Relaxed structures: P63/mmc V2AlC(0001) on I-42d AgInSe2(110)

15 cells of V2AlC(0001) on 2 of AgInSe2(110), with [4-510] along [1-11]; the film is strained by −0.8% and −4.5% in the plane and +1.5% along its normal. The learned potential PET-MAD placed the film on the substrate, for up to three pairs of terminations. DFT then relaxed up to 6 Å on each side of the interface, with the rest of the substrate held and the rest of the film rigid, and the same atoms of each slab alone.

The interface (22 Ag, 30 Al, 30 C, 22 In, 44 Se and 60 V atoms), relaxed in r2SCAN+rVV10:
208
Lattice="7.312 0 0 2.9604 13.9615 0 0 0 50.4" pbc="T T F"
Se 2.698 6.185 7.458
Se 7.834 13.165 7.458
Se 7.332 2.693 8.006
Se 5.156 9.674 8.006
In 6.842 0.235 8.588
Ag 2.326 3.939 8.632
In 4.666 7.216 8.588
Ag 7.462 10.92 8.632
Ag 1.826 6.789 9.836
Ag 6.963 13.77 9.836
In 6.206 3.61 10.139
Se 6.456 6.192 10.13
In 4.03 10.591 10.139
Se 4.28 13.173 10.13
Se 3.831 2.529 10.213
Se 8.967 9.51 10.213
Ag 7.294 0.004 12.286
Se 7.407 2.654 12.261
In 2.56 3.462 12.283
Se 2.64 6.073 12.276
Ag 5.119 6.985 12.286
Se 5.231 9.635 12.261
In 7.696 10.443 12.283
Se 7.776 13.054 12.276
In 3.656 0 14.447
Se 3.74 2.599 14.424
Ag 6.224 3.49 14.447
In 1.48 6.981 14.447
Se 8.877 9.58 14.424
Ag 4.048 10.471 14.447
Se 6.336 6.127 14.47
Se 4.16 13.107 14.47
In 0 0 16.613
Se 7.396 2.599 16.636
Ag 2.568 3.49 16.613
Se 2.68 6.127 16.59
In 5.136 6.981 16.613
Se 5.221 9.58 16.636
Ag 7.704 10.471 16.613
Se 7.816 13.107 16.59
Ag 3.656 0 18.78
Se 3.768 2.636 18.803
In 6.224 3.49 18.78
Se 6.309 6.09 18.757
Ag 1.48 6.981 18.78
Se 8.904 9.617 18.803
In 4.048 10.471 18.78
Se 4.133 13.07 18.757
Ag 0 0 20.947
Se 7.424 2.636 20.924
In 2.568 3.49 20.947
Ag 5.136 6.981 20.947
Se 5.248 9.617 20.924
In 7.704 10.471 20.947
Se 2.653 6.09 20.97
Se 7.789 13.07 20.97
In 3.656 0 23.113
Se 3.74 2.599 23.09
Ag 6.224 3.49 23.113
Se 6.336 6.127 23.136
In 1.48 6.981 23.113
Se 8.877 9.58 23.09
Ag 4.048 10.471 23.113
Se 4.16 13.107 23.136
Ag 2.267 3.677 24.925
Se 5.351 9.548 25.216
Ag 7.724 10.705 25.156
Se 2.625 6.212 25.295
In 5.119 6.972 25.25
In 10.259 13.927 25.287
Se 7.271 2.569 25.353
Se 7.747 13.261 25.376
Se 3.382 2.645 27.143
Se 8.962 9.596 27.236
In 5.824 3.442 27.327
Se 4.225 12.975 27.345
Se 6.147 6.054 27.449
In 4.158 10.362 27.362
Ag 8.642 6.988 27.479
Ag 3.713 0.065 27.856
Ag 1.346 0.359 29.586
In 2.764 2.899 29.619
Ag 5.006 6.872 29.617
In 8.881 10.354 29.659
Se 8.32 13.33 29.845
Se 6.066 2.678 29.923
Se 1.937 6.066 29.904
Se 5.122 9.862 29.865
V 6.469 0.794 31.693
V 4.47 2.694 31.848
V 2.41 4.506 31.825
V 7.672 6.377 31.829
V 2.986 7.277 31.803
V 5.643 8.248 31.829
V 3.564 10.118 31.8
V 6.207 10.992 31.816
V 8.868 11.958 31.832
V 6.781 13.82 31.779
V 1.849 1.702 31.865
V 7.083 3.596 31.879
V 5.089 5.426 31.879
V 8.294 9.149 31.942
V 4.204 12.889 31.886
C 4.926 1.085 32.891
C 7.558 2.029 32.925
C 3.487 5.748 32.937
C 4.07 8.552 32.919
C 7.281 12.272 32.919
C 9.926 13.203 32.937
C 2.279 0.157 32.988
C 2.892 2.957 32.992
C 5.537 3.878 33.007
C 8.167 4.833 32.963
C 6.101 6.681 32.973
C 8.753 7.58 32.978
C 6.694 9.485 32.974
C 9.328 10.406 33.004
C 4.66 11.325 32.957
V 0.694 0.48 34.093
V 3.376 1.389 34.103
V 5.997 2.304 34.106
V 1.322 3.269 34.119
V 3.947 4.199 34.121
V 6.599 5.132 34.13
V 1.923 6.054 34.126
V 4.533 6.997 34.099
V 7.171 7.908 34.118
V 2.517 8.839 34.115
V 5.126 9.783 34.114
V 7.756 10.73 34.121
V 3.087 11.639 34.116
V 5.735 12.573 34.106
V 8.359 13.511 34.089
Al 6.444 0.783 36.294
Al 1.766 1.713 36.294
Al 4.401 2.644 36.294
Al 7.036 3.575 36.294
Al 2.358 4.506 36.294
Al 4.993 5.436 36.294
Al 7.628 6.367 36.294
Al 2.95 7.298 36.294
Al 5.585 8.229 36.294
Al 8.22 9.159 36.294
Al 3.543 10.09 36.294
Al 6.177 11.021 36.294
Al 8.812 11.952 36.294
Al 4.135 12.883 36.294
Al 6.769 13.813 36.294
V 0.712 0.476 38.462
V 3.347 1.407 38.462
V 5.981 2.338 38.462
V 1.304 3.268 38.462
V 3.939 4.199 38.462
V 6.574 5.13 38.462
V 1.896 6.061 38.462
V 4.531 6.992 38.462
V 7.166 7.922 38.462
V 2.488 8.853 38.462
V 5.123 9.784 38.462
V 7.758 10.714 38.462
V 3.08 11.645 38.462
V 5.715 12.576 38.462
V 8.35 13.507 38.462
C 2.277 0.167 39.623
C 4.912 1.098 39.623
C 7.547 2.029 39.623
C 2.869 2.959 39.623
C 5.504 3.89 39.623
C 8.139 4.821 39.623
C 3.462 5.752 39.623
C 6.096 6.682 39.623
C 8.731 7.613 39.623
C 4.054 8.544 39.623
C 6.688 9.475 39.623
C 9.323 10.405 39.623
C 4.646 11.336 39.623
C 7.28 12.267 39.623
C 9.915 13.198 39.623
V 6.478 0.788 40.767
V 1.801 1.718 40.767
V 4.436 2.649 40.767
V 7.071 3.58 40.767
V 2.393 4.511 40.767
V 5.028 5.441 40.767
V 7.663 6.372 40.767
V 2.985 7.303 40.767
V 5.62 8.234 40.767
V 8.255 9.165 40.767
V 3.577 10.095 40.767
V 6.212 11.026 40.767
V 8.847 11.957 40.767
V 4.17 12.888 40.767
V 6.804 13.818 40.767
Al 0.747 0.478 42.978
Al 3.381 1.409 42.978
Al 6.016 2.34 42.978
Al 1.339 3.271 42.978
Al 3.973 4.201 42.978
Al 6.608 5.132 42.978
Al 1.931 6.063 42.978
Al 4.566 6.994 42.978
Al 7.2 7.924 42.978
Al 2.523 8.855 42.978
Al 5.158 9.786 42.978
Al 7.792 10.717 42.978
Al 3.115 11.647 42.978
Al 5.75 12.578 42.978
Al 8.384 13.509 42.978

The strained slab of P63/mmc V2AlC(0001) alone (30 Al, 30 C and 60 V atoms), relaxed in r2SCAN+rVV10:
120
Lattice="7.312 0 0 2.9604 13.9615 0 0 0 25.6" pbc="T T F"
V 6.521 0.782 7.242
V 1.844 1.712 7.242
V 4.479 2.643 7.242
V 7.113 3.574 7.242
V 2.436 4.505 7.242
V 5.071 5.436 7.242
V 7.705 6.366 7.242
V 3.028 7.297 7.242
V 5.663 8.228 7.242
V 8.297 9.159 7.242
V 3.62 10.089 7.242
V 6.255 11.02 7.242
V 8.889 11.951 7.242
V 4.212 12.882 7.242
V 6.847 13.812 7.242
C 2.318 0.158 8.329
C 4.952 1.089 8.329
C 7.587 2.02 8.329
C 2.91 2.951 8.329
C 5.544 3.881 8.329
C 8.179 4.812 8.329
C 3.502 5.743 8.329
C 6.136 6.674 8.329
C 8.771 7.604 8.329
C 4.094 8.535 8.329
C 6.729 9.466 8.329
C 9.363 10.397 8.329
C 4.686 11.328 8.329
C 7.321 12.258 8.329
C 9.955 13.189 8.329
V 0.752 0.465 9.5
V 3.387 1.395 9.5
V 6.021 2.326 9.5
V 1.344 3.257 9.5
V 3.979 4.188 9.5
V 6.613 5.119 9.5
V 1.936 6.049 9.5
V 4.571 6.98 9.5
V 7.205 7.911 9.5
V 2.528 8.842 9.5
V 5.163 9.772 9.5
V 7.798 10.703 9.5
V 3.12 11.634 9.5
V 5.755 12.565 9.5
V 8.39 13.495 9.5
Al 6.473 0.776 11.681
Al 1.795 1.707 11.681
Al 4.43 2.638 11.681
Al 7.065 3.568 11.681
Al 2.387 4.499 11.681
Al 5.022 5.43 11.681
Al 7.657 6.361 11.681
Al 2.979 7.291 11.681
Al 5.614 8.222 11.681
Al 8.249 9.153 11.681
Al 3.572 10.084 11.681
Al 6.206 11.014 11.681
Al 8.841 11.945 11.681
Al 4.164 12.876 11.681
Al 6.798 13.807 11.681
V 0.741 0.469 13.849
V 3.376 1.4 13.849
V 6.01 2.331 13.849
V 1.333 3.262 13.849
V 3.968 4.193 13.849
V 6.602 5.123 13.849
V 1.925 6.054 13.849
V 4.56 6.985 13.849
V 7.195 7.916 13.849
V 2.517 8.846 13.849
V 5.152 9.777 13.849
V 7.787 10.708 13.849
V 3.109 11.639 13.849
V 5.744 12.569 13.849
V 8.379 13.5 13.849
C 2.306 0.16 15.01
C 4.941 1.091 15.01
C 7.576 2.022 15.01
C 2.898 2.953 15.01
C 5.533 3.883 15.01
C 8.168 4.814 15.01
C 3.491 5.745 15.01
C 6.125 6.676 15.01
C 8.76 7.607 15.01
C 4.083 8.537 15.01
C 6.717 9.468 15.01
C 9.352 10.399 15.01
C 4.675 11.33 15.01
C 7.309 12.26 15.01
C 9.944 13.191 15.01
V 6.508 0.781 16.154
V 1.83 1.712 16.154
V 4.465 2.643 16.154
V 7.1 3.573 16.154
V 2.422 4.504 16.154
V 5.057 5.435 16.154
V 7.692 6.366 16.154
V 3.014 7.296 16.154
V 5.649 8.227 16.154
V 8.284 9.158 16.154
V 3.606 10.089 16.154
V 6.241 11.02 16.154
V 8.876 11.95 16.154
V 4.199 12.881 16.154
V 6.833 13.812 16.154
Al 0.776 0.472 18.365
Al 3.41 1.402 18.365
Al 6.045 2.333 18.365
Al 1.368 3.264 18.365
Al 4.002 4.195 18.365
Al 6.637 5.125 18.365
Al 1.96 6.056 18.365
Al 4.595 6.987 18.365
Al 7.229 7.918 18.365
Al 2.552 8.848 18.365
Al 5.187 9.779 18.365
Al 7.821 10.71 18.365
Al 3.144 11.641 18.365
Al 5.779 12.572 18.365
Al 8.413 13.502 18.365
